Relaxed surfaces of ZnAlSbTe (R3m)

Miller indices refer to the conventional cell with roughly a = 4.4 Å, c = 21.5 Å. A slab's termination, or an adsorbate's site, needn't be the most stable one. Unless it was free, the lattice is the bulk crystal's, which may come from another functional.

A (11-20) slab (7 Al, 7 Sb, 7 Te and 7 Zn atoms), relaxed in r2SCAN+rVV10:
28
Lattice="7.4232 0 0 -2.4749 6.9993 0 0 0 27.1387" pbc="T T F"
Sb 2.583 0.754 6.691
Te 4.901 4.336 6.888
Al 2.672 3.195 7.569
Zn -2.137 6.848 7.568
Al 3.556 0.081 9.074
Zn 6.066 3.555 9.142
Sb 1.09 4.432 9.234
Te 6.078 0.908 9.258
Sb 2.401 0.891 11.35
Zn 7.368 0.053 11.419
Al 2.324 3.528 11.407
Te 4.83 4.397 11.377
Al 3.585 0.042 13.569
Te 6.089 0.906 13.569
Zn 6.087 3.556 13.569
Sb 1.111 4.409 13.569
Zn 7.368 0.053 15.72
Al 2.324 3.528 15.732
Sb 2.401 0.891 15.789
Te 4.83 4.397 15.761
Te 6.078 0.908 17.881
Sb 1.09 4.432 17.904
Zn 6.066 3.555 17.997
Al 3.556 0.081 18.064
Al 2.672 3.195 19.569
Zn -2.137 6.848 19.571
Te 4.901 4.336 20.251
Sb 2.583 0.754 20.448

A (01-18) slab (7 Al, 7 Sb, 7 Te and 7 Zn atoms), relaxed in r2SCAN+rVV10 with the first 12 atoms held:
28
Lattice="4.2862 0 0 0 12.1228 0 0 0 27.1863" pbc="T T F"
Te 2.143 4.511 11.429
Sb 2.143 10.585 11.448
Al 0 12.085 11.426
Zn 0 6.058 11.475
Te 0 1.48 13.572
Zn 2.143 3.027 13.618
Sb 0 7.554 13.591
Al 2.143 9.054 13.569
Sb 2.143 4.523 15.734
Al 0 6.023 15.712
Te 2.143 10.571 15.715
Zn 0 12.119 15.76
Sb 2.143 4.369 6.846
Te 2.143 10.38 6.861
Zn 0 11.651 7.583
Al 0 5.604 7.666
Al 2.143 3.022 9.171
Zn 2.143 9.227 9.204
Sb 0 1.487 9.263
Te 0 7.607 9.31
Te 0 7.619 17.845
Sb 0 1.47 17.913
Al 2.143 3.003 17.928
Zn 2.143 9.236 18.069
Zn 0 5.643 19.482
Al 0 11.61 19.642
Te 2.143 4.396 20.216
Sb 2.143 10.34 20.433

A (1 0 -1 10) slab (14 Al, 14 Sb, 14 Te and 14 Zn atoms), relaxed in r2SCAN+rVV10 with the first 24 atoms held:
56
Lattice="8.5725 0 0 0 14.2154 0 0 0 25.7251" pbc="T T F"
Te 2.143 0.617 10.815
Te 6.429 0.617 10.815
Sb 0 7.736 10.795
Sb 4.286 7.736 10.795
Zn 2.143 3.229 11.223
Zn 6.429 3.229 11.223
Al 0 10.308 11.275
Al 4.286 10.308 11.275
Te 0 3.848 12.642
Te 4.286 3.848 12.642
Sb 2.143 10.967 12.622
Sb 6.429 10.967 12.622
Zn 0 6.46 13.051
Zn 4.286 6.46 13.051
Al 2.143 13.539 13.103
Al 6.429 13.539 13.103
Sb 0 14.198 14.45
Sb 4.286 14.198 14.45
Te 2.143 7.079 14.47
Te 6.429 7.079 14.47
Al 0 2.554 14.93
Al 4.286 2.554 14.93
Zn 2.143 9.691 14.878
Zn 6.429 9.691 14.878
Sb 4.972 1.095 6.861
Sb 7.887 1.095 6.861
Te 2.143 8.166 6.939
Te 6.429 8.256 6.918
Al 4.417 3.347 8.026
Al 8.441 3.347 8.026
Zn 2.143 10.366 8.085
Zn 6.429 10.453 8.068
Sb 2.143 4.41 8.875
Sb 6.429 4.656 9.03
Te 0.017 11.667 8.955
Te 4.269 11.667 8.955
Zn 4.327 0.179 9.251
Zn 8.532 0.179 9.251
Al 2.143 7.128 9.284
Al 6.429 7.299 9.292
Sb 2.143 3.41 16.245
Sb 6.429 3.399 16.247
Te 0.026 10.357 16.299
Te 4.26 10.357 16.299
Zn 4.297 13.016 16.815
Zn 8.562 13.016 16.815
Al 2.143 6.035 16.937
Al 6.429 5.996 16.998
Zn 2.143 1.383 17.694
Zn 6.429 1.381 17.711
Al 5.156 8.595 18.003
Al 7.702 8.595 18.003
Te 2.143 13.257 18.425
Te 6.429 13.256 18.442
Sb 0.055 6.263 18.534
Sb 4.231 6.263 18.534

A (0001) slab (4 Al, 4 Sb, 4 Te and 4 Zn atoms), relaxed in r2SCAN+rVV10 with the first 6 atoms held:
16
Lattice="4.2862 0 0 0 7.424 0 0 0 28.2771" pbc="T T F"
Te 2.143 1.237 13.208
Te 0 4.949 13.208
Zn 0 2.475 14.139
Zn 2.143 6.187 14.139
Sb 0 2.475 16.73
Sb 2.143 6.187 16.73
Zn 0 2.445 8.382
Sb 0 7.411 9.454
Sb 2.143 3.624 9.551
Al 0 4.98 10.543
Al 2.143 1.125 10.594
Al 2.143 3.723 17.719
Al 0 7.415 17.659
Zn 2.143 1.326 20.309
Te 2.143 3.844 20.307
Te 0 7.262 20.291

A (11-20) slab (10 Al, 10 Sb, 10 Te and 10 Zn atoms), relaxed in r2SCAN+rVV10 with the first 8 atoms held:
40
Lattice="7.4232 0 0 -2.4749 6.9993 0 0 0 33.5681" pbc="T T F"
Sb 2.44 0.863 15.712
Al 2.415 3.479 15.712
Te 4.893 4.355 15.712
Zn 4.945 6.998 15.712
Te 6.13 0.855 17.856
Zn 6.182 3.499 17.856
Sb 1.203 4.362 17.856
Al 1.177 6.978 17.856
Sb 2.639 0.714 6.646
Te 4.959 4.298 6.853
Al 2.731 3.152 7.534
Zn -2.078 6.81 7.535
Al 3.615 0.035 9.026
Zn 6.126 3.513 9.105
Te 6.135 0.866 9.227
Sb 1.151 4.387 9.205
Sb 2.456 0.848 11.297
Te 4.892 4.354 11.342
Zn -0.001 0.011 11.394
Al 2.384 3.485 11.38
Te 6.143 0.859 13.549
Zn 6.159 3.51 13.524
Al 1.162 6.995 13.51
Sb 1.183 4.362 13.553
Zn 7.397 0.01 20.044
Sb 2.42 0.863 20.015
Te 4.905 4.359 20.019
Al 2.4 3.495 20.058
Te 6.129 0.855 22.226
Zn -1.239 3.51 22.174
Al 1.146 6.985 22.188
Sb 1.218 4.348 22.271
Te 4.897 4.366 24.341
Sb 2.388 0.887 24.363
Zn 7.363 0.013 24.463
Al 2.378 3.535 24.542
Zn -0.841 3.31 26.033
Al 1.493 6.652 26.034
Te 6.196 0.798 26.715
Sb 1.402 4.214 26.922

A (01-18) slab (10 Al, 10 Sb, 10 Te and 10 Zn atoms), relaxed in r2SCAN+rVV10 with the first 8 atoms held:
40
Lattice="4.2862 0 0 0 12.1228 0 0 0 33.6152" pbc="T T F"
Sb 2.143 4.523 15.734
Al 0 6.023 15.712
Te 2.143 10.571 15.715
Zn 0 12.119 15.76
Sb 0 1.492 17.877
Al 2.143 2.992 17.855
Te 0 7.541 17.858
Zn 2.143 9.088 17.903
Sb 2.143 4.402 6.757
Te 2.143 10.356 6.782
Zn 0 11.619 7.518
Al 0 5.627 7.599
Al 2.143 3.013 9.054
Zn 2.143 9.214 9.128
Sb 0 1.482 9.172
Te 0 7.6 9.277
Te 2.143 4.475 11.323
Al 0 0.011 11.371
Zn 0 6.041 11.45
Sb 2.143 10.599 11.352
Al 2.143 9.072 13.508
Te 0 1.494 13.565
Zn 2.143 3.057 13.578
Sb 0 7.545 13.56
Te 2.143 4.521 20.03
Sb 2.143 10.575 20.03
Al 0 12.102 20.046
Zn 0 6.084 20.096
Te 0 1.484 22.241
Zn 2.143 3.055 22.23
Al 2.143 9.059 22.179
Sb 0 7.523 22.266
Te 2.143 10.647 24.322
Sb 2.143 4.484 24.414
Al 0 6.011 24.456
Zn 0 0.132 24.583
Zn 2.143 8.673 25.961
Al 2.143 2.496 26.141
Te 0 7.437 26.719
Sb 0 1.234 26.948
